Relaxed crystal structures

ThOsC2 (Amm2), relaxed in r2SCAN+rVV10:
{"group": "Amm2", "cell": {"a": 3.779, "b": 4.639, "c": 6.64}, "sites": [["Th", "2a", 0, 0, 0], ["Os", "2b", 0.5, 0, 0.6092], ["C", "4e", 0.5, 0.1519, 0.3084]]}

ThPtBiH (F-43m), relaxed in r2SCAN+rVV10:
{"group": "F-43m", "cell": {"a": 6.825}, "sites": [["Th", "4a", 0, 0, 0], ["Bi", "4b", 0.5, 0.5, 0.5], ["Pt", "4c", 0.25, 0.25, 0.25], ["H", "4d", 0.75, 0.75, 0.75]]}

ThWN3 (Pm-3m), relaxed in r2SCAN+rVV10:
{"group": "Pm-3m", "cell": {"a": 3.964}, "sites": [["Th", "1a", 0, 0, 0], ["W", "1b", 0.5, 0.5, 0.5], ["N", "3c", 0, 0.5, 0.5]]}

Th2ReN3 (Immm), relaxed in r2SCAN+rVV10:
{"group": "Immm", "cell": {"a": 3.841, "b": 3.54, "c": 13.109}, "sites": [["Th", "4i", 0, 0, 0.352], ["Re", "2a", 0, 0, 0], ["N", "4i", 0, 0, 0.1695], ["N", "2b", 0.5, 0, 0]]}

ThReCN2 (P4/mmm), relaxed in r2SCAN+rVV10:
{"group": "P4/mmm", "cell": {"a": 3.91, "c": 4.036}, "sites": [["Th", "1a", 0, 0, 0], ["Re", "1d", 0.5, 0.5, 0.5], ["C", "1c", 0.5, 0.5, 0], ["N", "2e", 0, 0.5, 0.5]]}
